Relaxed surfaces of ZnSbAlTe (Pmm2)

Miller indices refer to the conventional cell with roughly a = 4.4 Å, b = 4.4 Å, c = 6.2 Å. A slab's termination, or an adsorbate's site, needn't be the most stable one. Unless it was free, the lattice is the bulk crystal's, which may come from another functional.

A (010) slab (4 Al, 4 Sb, 4 Te and 4 Zn atoms), relaxed in r2SCAN with the first 8 atoms held:
16
Lattice="4.3522 0 0 0 6.115 0 0 0 29.5831" pbc="T T F"
Te 2.176 1.557 11.512
Zn 0 6.041 11.512
Al 2.176 3.166 13.698
Sb 0 4.652 13.698
Te 2.176 1.557 15.885
Zn 0 6.041 15.885
Al 2.176 3.166 18.071
Sb 0 4.652 18.071
Te 2.176 1.73 7.049
Zn 0 0.429 7.702
Al 2.176 3.13 9.293
Sb 0 4.603 9.34
Te 2.176 1.524 20.201
Zn 0 5.927 20.371
Al 2.176 3.572 21.912
Sb 0 4.769 22.753

A (010) slab (8 Al, 8 Sb, 8 Te and 8 Zn atoms), relaxed in r2SCAN:
32
Lattice="4.3522 0 0 0 12.2299 0 0 0 31.7692" pbc="T T F"
Sb 0 10.932 6.814
Al 2.176 9.828 7.658
Te 2.176 1.56 9.203
Zn 0 12.217 9.209
Te 2.176 7.708 9.37
Zn 0 6.323 9.898
Al 2.176 2.925 11.393
Sb 0 10.741 11.435
Sb 0 4.435 11.561
Al 2.176 9.286 11.664
Te 2.176 1.468 13.694
Zn 0 5.913 13.717
Te 2.176 7.555 13.731
Zn 0 12.07 13.662
Al 2.176 3.064 15.859
Sb 0 4.548 15.919
Al 2.176 9.179 15.91
Sb 0 10.663 15.851
Te 2.176 1.44 18.038
Zn 0 5.955 18.107
Te 2.176 7.582 18.076
Zn 0 12.028 18.052
Al 2.176 3.171 20.106
Sb 0 10.549 20.208
Sb 0 4.626 20.335
Al 2.176 9.04 20.376
Zn 0 0.208 21.871
Te 2.176 1.593 22.399
Zn 0 6.102 22.56
Te 2.176 7.675 22.566
Al 2.176 3.713 24.112
Sb 0 4.817 24.955

A (112) slab (7 Al, 7 Sb, 7 Te and 7 Zn atoms), relaxed in r2SCAN with the first 12 atoms held:
28
Lattice="6.1691 0 0 -0.0285 8.6862 0 0 0 27.4381" pbc="T T F"
Sb 4.648 2.049 11.514
Al 0.014 4.19 11.483
Te 4.634 6.418 11.54
Zn 0 8.661 11.612
Al 3.113 1.999 13.654
Te 1.564 4.228 13.712
Sb 1.549 8.545 13.685
Zn 3.099 6.471 13.784
Al 0.014 8.495 15.826
Te 4.662 2.037 15.883
Sb 4.648 6.354 15.857
Zn 0.028 4.28 15.955
Sb 4.378 6.433 6.908
Te 4.612 2.054 7.075
Zn 5.758 4.391 7.725
Al 5.676 8.507 7.773
Al 3.12 6.361 9.243
Sb 1.569 4.233 9.349
Zn 3.188 2.193 9.351
Te 1.585 8.605 9.401
Sb 1.622 4.151 18.01
Al 3.095 6.339 18.001
Te 1.601 8.591 18.03
Zn 3.268 2.132 18.31
Al 5.777 4.062 19.663
Zn 5.744 8.68 19.723
Te 4.534 6.354 20.25
Sb 4.506 2.015 20.626

A (001) slab (6 Al, 6 Sb, 6 Te and 6 Zn atoms), relaxed in r2SCAN with the first 14 atoms held:
24
Lattice="6.1691 0 0 0.0285 6.1691 0 0 0 32.6249" pbc="T T F"
Te 4.634 1.542 11.625
Te 1.564 4.627 11.625
Zn 0 0 13.255
Zn 3.099 3.085 13.255
Sb 1.549 1.542 14.645
Sb 4.648 4.627 14.645
Al 3.085 0 16.13
Al 0.014 3.085 16.13
Te 4.634 1.542 17.74
Te 1.564 4.627 17.74
Zn 0 0 19.37
Zn 3.099 3.085 19.37
Sb 1.549 1.542 20.76
Sb 4.648 4.627 20.76
Zn 0 0 8.179
Sb 1.78 1.772 8.427
Sb 4.418 4.397 8.427
Al 3.085 0 9.955
Al 0.014 3.085 9.955
Al 3.085 0 22.306
Al 0.014 3.085 22.306
Zn 3.099 3.085 22.652
Te 4.703 1.473 23.914
Te 1.495 4.696 23.914

A (012) slab (6 Al, 6 Sb, 6 Te and 6 Zn atoms), relaxed in r2SCAN with the first 8 atoms held:
24
Lattice="4.3522 0 0 0 10.6706 0 0 0 28.0916" pbc="T T F"
Sb 0 8.119 12.151
Zn 0 0.037 12.265
Te 2.176 4.554 13.435
Al 2.176 7.268 13.369
Sb 0 1.032 14.657
Zn 0 3.62 14.771
Al 2.176 0.18 15.874
Te 2.176 8.137 15.94
Sb 0 0.642 6.803
Zn 0 2.815 7.986
Al 2.176 10.634 8.215
Te 2.176 8.012 8.326
Zn 0 7.332 9.615
Sb 0 4.639 9.746
Te 2.176 0.947 10.926
Al 2.176 3.63 10.865
Sb 0 4.603 17.19
Zn 0 7.207 17.248
Te 2.176 1.134 18.487
Al 2.176 3.935 18.522
Zn 0 10.603 19.244
Sb 0 8.146 19.835
Al 2.176 6.835 20.401
Te 2.176 4.429 21.096
